Relaxed structures: Fm-3m SrF2(110) on Fd-3m CoAl2O4(110)

2 cells of SrF2(110) on 1 of CoAl2O4(110), with [001] along [1-10]; the film is strained by −1.2% and −1.2% in the plane and +1.1% along its normal. The learned potential PET-MAD placed the film on the substrate, for up to three pairs of terminations. DFT then relaxed up to 6 Å on each side of the interface, with the rest of the substrate held and the rest of the film rigid, and the same atoms of each slab alone.

The interface (28 Al, 14 Co, 36 F, 56 O and 18 Sr atoms), relaxed in r2SCAN+rVV10:
152
Lattice="5.7049 0 0 0 8.0679 0 0 0 51.84" pbc="T T F"
O 2.859 3.457 6.78
Al 2.854 5.051 7.306
O 2.854 6.868 7.26
Co 2.853 2.072 8.083
O 1.371 0.87 8.531
O 4.334 0.868 8.532
O 1.527 5.236 8.535
O 4.176 5.238 8.538
Al 1.568 7.185 8.602
Al 4.139 7.184 8.605
Co 5.703 4.154 8.667
O 0.001 7.143 9.592
Al 0 1.057 9.731
O 2.852 6.906 9.882
O 0 2.91 10.037
O 2.853 3.168 10.036
Al 2.852 5.024 9.999
O 1.244 1.122 11.317
O 4.46 1.121 11.316
Al 1.44 2.994 11.309
Al 4.265 2.995 11.309
O 1.56 4.929 11.343
O 4.144 4.93 11.344
Co 0 6.098 11.304
Co 2.852 0.091 11.383
O 0 2.91 12.578
O 2.852 3.141 12.578
Al 0 1.008 12.741
Al 2.852 5.042 12.741
O 2.852 6.944 12.905
O 0 7.175 12.905
O 1.263 0.893 14.168
O 4.442 0.893 14.168
Co 2.852 2.017 14.168
Co 0 4.034 14.168
O 1.59 5.158 14.168
O 4.115 5.158 14.168
Al 1.426 7.059 14.168
Al 4.279 7.059 14.168
O 2.852 6.944 15.43
O 0 7.175 15.43
Al 0 1.008 15.594
Al 2.852 5.042 15.594
O 0 2.91 15.757
O 2.852 3.141 15.757
Co 2.852 0 17.02
O 1.263 1.124 17.02
O 4.442 1.124 17.02
Al 1.426 3.025 17.02
Al 4.279 3.025 17.02
O 1.59 4.927 17.02
O 4.115 4.927 17.02
Co 0 6.051 17.02
O 0 2.91 18.283
O 2.852 3.141 18.283
Al 0 1.008 18.446
Al 2.852 5.042 18.446
O 2.852 6.944 18.61
O 0 7.175 18.61
O 1.263 0.893 19.872
O 4.442 0.893 19.872
Co 2.852 2.017 19.872
Co 0 4.034 19.872
O 1.59 5.158 19.872
O 4.115 5.158 19.872
Al 1.426 7.059 19.872
Al 4.279 7.059 19.872
O 2.852 6.944 21.135
O 0 7.175 21.135
Al 0 1.008 21.299
Al 2.852 5.042 21.299
O 0 2.91 21.462
O 2.852 3.141 21.462
Co 2.849 0.095 22.641
O 1.24 1.135 22.721
O 4.465 1.132 22.737
Al 1.439 3.007 22.727
Al 4.268 3.007 22.728
O 1.579 4.916 22.715
O 4.133 4.917 22.72
Co 0.005 6.068 22.741
O 0 2.928 24.003
O 2.855 3.147 24.015
Al 2.856 5.006 24.132
O 2.854 6.904 24.13
Al 0.001 1.062 24.287
O 0.004 7.146 24.423
Co 5.683 4.262 25.299
Al 1.583 7.191 25.41
Al 4.125 7.171 25.39
O 1.365 0.874 25.469
O 4.38 0.857 25.539
O 1.558 5.261 25.54
O 4.152 5.277 25.588
Co 2.844 2.068 25.841
O 2.858 6.993 26.748
Al 2.707 5.141 27.054
O 2.952 3.403 27.151
F 1.22 5.332 28.21
Sr 5.037 3.103 28.525
F 3.842 5.339 28.542
F 0.788 1.222 28.668
Sr 5.115 7.405 28.651
F 3.772 1.171 28.805
Sr 2.232 1.254 30.58
F 0.778 3.333 30.578
F 3.697 3.29 30.622
Sr 2.273 5.253 30.641
F 0.808 7.211 30.616
F 3.699 7.233 30.656
F 0.832 1.232 32.667
F 3.663 1.234 32.677
Sr 5.106 3.246 32.673
F 0.85 5.263 32.684
F 3.669 5.259 32.693
Sr 5.104 7.283 32.694
Sr 2.254 1.23 34.738
F 0.815 3.246 34.738
F 3.691 3.248 34.738
Sr 2.254 5.264 34.738
F 0.815 7.28 34.738
F 3.691 7.282 34.738
F 0.839 1.231 36.801
F 3.667 1.229 36.801
Sr 5.106 3.247 36.801
F 0.839 5.265 36.801
F 3.667 5.263 36.801
Sr 5.106 7.281 36.801
Sr 2.254 1.23 38.864
F 0.815 3.246 38.864
F 3.691 3.248 38.864
Sr 2.254 5.264 38.864
F 0.815 7.28 38.864
F 3.691 7.282 38.864
F 0.845 1.229 40.939
F 3.665 1.229 40.94
Sr 5.106 3.247 40.906
F 0.845 5.263 40.939
F 3.665 5.263 40.94
Sr 5.106 7.281 40.906
Sr 2.253 1.227 43.047
F 0.816 3.244 42.965
F 3.689 3.245 42.965
Sr 2.253 5.261 43.047
F 0.816 7.278 42.965
F 3.689 7.279 42.965
Sr 5.106 3.242 44.902
Sr 5.106 7.276 44.902
F 0.763 1.226 45.035
F 3.748 1.225 45.035
F 0.763 5.26 45.035
F 3.748 5.259 45.035

The strained slab of Fm-3m SrF2(110) alone (36 F and 18 Sr atoms), relaxed in r2SCAN+rVV10:
54
Lattice="5.7049 0 0 0 8.0679 0 0 0 30.24" pbc="T T F"
F 0.762 1.224 6.885
F 3.747 1.224 6.887
F 0.762 5.259 6.885
F 3.747 5.258 6.887
Sr 5.106 3.24 7.021
Sr 5.106 7.275 7.021
Sr 2.254 1.226 8.873
Sr 2.253 5.26 8.87
F 0.818 3.243 8.956
F 3.69 3.243 8.957
F 0.817 7.277 8.956
F 3.69 7.277 8.956
F 0.843 1.228 10.984
F 3.664 1.227 10.985
Sr 5.106 3.247 11.016
F 0.842 5.262 10.985
F 3.665 5.261 10.985
Sr 5.106 7.28 11.016
Sr 2.253 1.228 13.058
F 0.814 3.245 13.058
F 3.69 3.246 13.058
Sr 2.253 5.263 13.058
F 0.814 7.279 13.058
F 3.69 7.28 13.058
F 0.838 1.229 15.121
F 3.667 1.228 15.121
Sr 5.105 3.245 15.121
F 0.838 5.263 15.121
F 3.667 5.262 15.121
Sr 5.105 7.279 15.121
Sr 2.253 1.228 17.184
F 0.814 3.245 17.184
F 3.69 3.246 17.184
Sr 2.253 5.263 17.184
F 0.814 7.279 17.184
F 3.69 7.28 17.184
Sr 5.106 3.246 19.226
Sr 5.106 7.28 19.226
F 0.844 1.228 19.259
F 3.665 1.227 19.26
F 0.844 5.261 19.259
F 3.665 5.261 19.26
F 0.815 3.243 21.285
F 3.688 3.243 21.285
F 0.815 7.277 21.285
F 3.688 7.277 21.285
Sr 2.252 1.226 21.368
Sr 2.252 5.26 21.368
Sr 5.105 3.241 23.222
Sr 5.105 7.275 23.222
F 0.762 1.224 23.355
F 3.747 1.224 23.355
F 0.762 5.258 23.355
F 3.747 5.258 23.355
